Relaxed structures: Fd-3m ZnGa2O4(100) on Ibam SiSe2(010)

1 cell of ZnGa2O4(100) on 1 of SiSe2(010), with [01-1] along [001]; the film is strained by +2.1% and −0.6% in the plane and −0.9% along its normal. The learned potential PET-MAD placed the film on the substrate, for up to three pairs of terminations. DFT then relaxed up to 6 Å on each side of the interface, with the rest of the substrate held and the rest of the film rigid, and the same atoms of each slab alone.

The interface (18 Ga, 36 O, 16 Se, 8 Si and 9 Zn atoms), relaxed in r2SCAN+rVV10:
87
Lattice="5.8508 0 0 0 6.0077 0 0 0 50.4" pbc="T T F"
Se 2.925 1.771 6.749
Se 5.848 4.267 6.759
Si 1.46 3.014 7.976
Si 4.387 3.014 7.979
Se 0 1.739 9.179
Se 2.922 4.278 9.188
Se 2.925 1.283 11.642
Se 0 4.725 11.642
Si 1.463 0 12.839
Si 4.388 0 12.839
Se 0 1.283 14.035
Se 2.925 4.725 14.035
Se 2.925 1.721 16.463
Se 0 4.287 16.463
Si 1.463 3.004 17.659
Si 4.388 3.004 17.659
Se 0 1.721 18.856
Se 2.925 4.287 18.856
Se 0.071 4.625 21.153
Se 3.009 1.302 21.444
Si 4.68 5.932 22.213
Si 2.194 0.987 23.539
Se 5.848 1.582 23.622
Se 3.312 5.11 24.074
O 2.779 2.101 24.617
Ga 1.537 3.502 24.837
O 0.159 4.609 24.868
Zn 4.405 1.991 25.855
O 1.735 3.585 26.74
Ga 0.18 5.046 26.701
O 1.665 0.252 26.792
O 4.549 0.346 26.904
O 4.515 3.622 26.92
Ga 3.058 5.016 26.981
Zn 1.699 1.897 27.824
O 0.063 4.968 28.759
Ga 4.634 0.469 28.905
Ga 4.624 3.47 28.884
O 3.296 4.98 28.881
O 0.092 1.971 28.963
O 3.299 1.963 28.977
Zn 1.641 4.976 29.94
O 4.625 0.62 30.861
Ga 0.231 1.973 30.946
Ga 3.156 1.973 30.946
O 4.615 3.325 30.86
O 1.7 0.62 31.034
O 1.69 3.326 31.034
Zn 4.619 4.976 31.954
O 0.371 1.968 32.928
O 3.015 1.978 32.928
Ga 1.694 0.471 33.01
Ga 1.693 3.474 33.009
O 0.371 4.972 33.09
O 3.014 4.981 33.088
Zn 4.618 1.973 34.064
O 1.69 0.321 34.985
O 1.699 3.623 34.985
Ga 0.231 4.977 35.071
Ga 3.156 4.976 35.071
O 4.615 0.322 35.158
O 4.625 3.624 35.159
Zn 1.694 1.972 36.079
Ga 4.619 0.47 37.134
Ga 4.62 3.474 37.135
O 0.09 4.982 37.053
O 3.296 4.972 37.052
O 0.089 1.977 37.213
O 3.296 1.968 37.215
Zn 1.693 5.055 38.18
O 4.616 0.627 39.113
O 4.604 3.313 39.107
Ga 3.156 1.948 39.19
Ga 0.244 1.965 39.186
O 1.726 3.332 39.167
O 1.703 0.65 39.343
Zn 4.494 4.986 40.177
Ga 1.722 3.602 41.046
O 0.409 2.102 41.139
O 0.305 4.913 41.244
O 3.025 2.066 41.272
O 2.922 5.022 41.334
Ga 1.694 0.528 41.461
Zn 4.667 2.515 42.212
Ga 0.026 5.042 43.165
O 1.049 0.448 43.251
O 5.005 3.635 43.655

The strained slab of Fd-3m ZnGa2O4(100) alone (18 Ga, 36 O and 9 Zn atoms), relaxed in r2SCAN+rVV10:
63
Lattice="5.8508 0 0 0 6.0077 0 0 0 33.6" pbc="T T F"
O 2.967 2.336 7.206
O 0.271 4.428 7.536
Ga 1.622 3.329 7.625
Zn 4.04 1.989 8.682
Ga 0.155 4.988 9.346
O 1.641 0.221 9.504
O 4.514 0.321 9.578
O 1.719 3.564 9.565
O 4.49 3.656 9.681
Ga 3.01 4.992 9.805
Zn 1.673 1.85 10.589
O 0.053 4.981 11.503
Ga 4.641 0.463 11.641
Ga 4.631 3.482 11.636
O 0.079 1.966 11.71
O 3.301 1.953 11.711
O 3.287 4.996 11.672
Zn 1.612 4.974 12.699
O 4.619 0.616 13.609
O 4.61 3.321 13.608
Ga 0.225 1.969 13.694
Ga 3.151 1.969 13.694
O 1.694 0.616 13.782
O 1.684 3.322 13.781
Zn 4.614 4.972 14.702
O 0.365 1.965 15.675
O 3.01 1.974 15.676
Ga 1.689 0.467 15.758
Ga 1.688 3.47 15.757
O 0.365 4.968 15.838
O 3.009 4.977 15.836
Zn 4.613 1.97 16.812
O 1.684 0.317 17.733
O 1.694 3.619 17.733
Ga 0.225 4.973 17.819
Ga 3.151 4.973 17.818
O 4.609 0.318 17.906
O 4.619 3.62 17.907
Zn 1.688 1.968 18.826
O 0.084 4.978 19.8
O 3.291 4.968 19.8
Ga 4.613 0.466 19.881
Ga 4.614 3.471 19.882
O 0.083 1.973 19.96
O 3.291 1.964 19.962
Zn 1.688 5.051 20.928
O 4.611 0.624 21.861
Ga 3.151 1.944 21.938
Ga 0.239 1.962 21.934
O 1.72 3.329 21.915
O 4.598 3.309 21.855
O 1.698 0.647 22.091
Zn 4.488 4.982 22.925
Ga 1.717 3.598 23.793
O 0.404 2.098 23.887
O 3.019 2.062 24.02
O 0.299 4.909 23.992
O 2.917 5.018 24.082
Ga 1.688 0.524 24.209
Zn 4.662 2.511 24.96
Ga 0.02 5.038 25.912
O 1.044 0.445 25.999
O 5 3.631 26.403

The interface (18 Ga, 36 O, 16 Se, 8 Si and 9 Zn atoms), relaxed in r2SCAN+rVV10:
87
Lattice="5.8508 0 0 0 6.0077 0 0 0 51.2" pbc="T T F"
Se 2.925 1.771 6.812
Se 5.848 4.267 6.822
Si 1.46 3.014 8.039
Si 4.387 3.014 8.042
Se 0 1.739 9.242
Se 2.922 4.278 9.251
Se 2.925 1.283 11.705
Se 0 4.725 11.705
Si 1.463 0 12.902
Si 4.388 0 12.902
Se 0 1.283 14.098
Se 2.925 4.725 14.098
Se 2.925 1.721 16.526
Se 0 4.287 16.526
Si 1.463 3.004 17.722
Si 4.388 3.004 17.722
Se 0 1.721 18.919
Se 2.925 4.287 18.919
Se 2.988 1.269 21.34
Se 0.071 4.721 21.296
Si 1.521 5.99 22.526
Si 4.441 5.962 22.52
Se 2.978 4.684 23.704
Se 0.048 1.166 23.782
O 0.595 3.719 25.515
O 3.423 2.324 25.621
Ga 4.812 3.297 25.89
Zn 1.866 2.76 26.555
O 4.723 4.339 27.588
O 4.844 0.929 27.675
O 1.839 1.024 27.759
O 1.905 4.421 27.827
Ga 0.378 5.651 27.779
Ga 3.366 5.774 27.829
Zn 4.774 2.601 28.733
O 0.543 5.679 29.74
Ga 1.833 1.201 29.775
Ga 1.876 4.202 29.789
O 3.179 5.726 29.76
O 0.533 2.698 29.853
O 3.176 2.691 29.858
Zn 4.793 5.7 30.868
O 1.861 1.342 31.757
Ga 0.393 2.696 31.842
Ga 3.318 2.695 31.842
O 1.852 4.047 31.757
O 4.787 1.342 31.931
O 4.777 4.048 31.93
Zn 1.855 5.699 32.85
O 0.252 2.7 33.824
O 3.458 2.691 33.824
Ga 4.781 1.193 33.906
Ga 4.78 4.196 33.906
O 0.251 5.703 33.984
O 3.458 5.695 33.986
Zn 1.855 2.696 34.96
O 4.777 1.044 35.881
O 4.786 4.346 35.882
Ga 0.393 5.699 35.967
Ga 3.318 5.699 35.967
O 1.851 1.045 36.054
O 1.861 4.346 36.055
Zn 4.781 2.695 36.975
O 0.533 5.695 37.949
O 3.177 5.704 37.949
Ga 1.855 1.192 38.03
Ga 1.856 4.197 38.031
O 0.533 2.691 38.111
O 3.176 2.7 38.109
Zn 4.781 5.688 39.049
O 1.851 1.343 40.01
O 1.853 4.044 40.014
O 4.797 1.335 40.125
Ga 0.395 2.708 40.099
Ga 3.32 2.678 40.086
O 4.766 4.043 40.14
Zn 1.802 5.701 41.08
Ga 4.833 1.142 42.056
O 0.217 2.701 42.111
O 3.522 2.659 42.06
Ga 4.734 4.223 42.085
O 0.17 5.644 42.225
O 3.449 5.752 42.29
Zn 1.889 2.681 43.342
Ga 2.232 5.666 43.987
O 1.581 1.177 44.38
O 2.616 4.052 44.38

The strained slab of Fd-3m ZnGa2O4(100) alone (18 Ga, 36 O and 9 Zn atoms), relaxed in r2SCAN+rVV10:
63
Lattice="5.8508 0 0 0 6.0077 0 0 0 32" pbc="T T F"
O 0.634 3.626 6.55
O 3.409 2.424 6.604
Ga 4.86 3.248 6.912
Zn 1.898 2.748 7.628
O 4.858 0.939 8.735
O 4.758 4.347 8.651
O 1.87 1.021 8.839
O 1.92 4.423 8.905
Ga 0.394 5.656 8.871
Ga 3.393 5.758 8.915
Zn 4.797 2.62 9.789
Ga 1.859 1.208 10.849
O 0.564 5.687 10.823
O 3.202 5.726 10.843
O 0.552 2.701 10.931
O 3.202 2.695 10.935
Ga 1.895 4.201 10.864
Zn 4.814 5.704 11.947
O 1.883 1.345 12.835
O 1.874 4.05 12.835
Ga 0.415 2.698 12.921
Ga 3.34 2.698 12.92
O 4.809 1.345 13.009
O 4.799 4.051 13.008
Zn 1.878 5.701 13.929
O 0.274 2.703 14.902
O 3.48 2.694 14.902
Ga 4.804 1.196 14.985
Ga 4.803 4.199 14.984
O 0.273 5.706 15.063
O 3.48 5.697 15.065
Zn 1.877 2.699 16.038
O 4.799 1.046 16.959
O 4.808 4.349 16.96
Ga 0.415 5.702 17.045
Ga 3.34 5.702 17.045
O 1.873 1.047 17.133
O 1.883 4.349 17.133
Zn 4.803 2.697 18.053
O 0.555 5.698 19.027
O 3.199 5.707 19.027
Ga 1.877 1.195 19.108
Ga 1.878 4.2 19.109
O 0.555 2.693 19.189
O 3.198 2.702 19.187
Zn 4.803 5.691 20.128
O 1.873 1.345 21.088
O 1.876 4.047 21.092
O 4.819 1.338 21.203
Ga 0.417 2.711 21.177
Ga 3.342 2.681 21.165
O 4.789 4.046 21.218
Zn 1.824 5.703 22.158
Ga 4.855 1.145 23.134
O 3.544 2.662 23.138
O 0.24 2.704 23.189
Ga 4.757 4.226 23.164
O 0.192 5.646 23.303
O 3.471 5.755 23.368
Zn 1.911 2.684 24.42
Ga 2.254 5.669 25.065
O 1.603 1.18 25.458
O 2.638 4.055 25.459
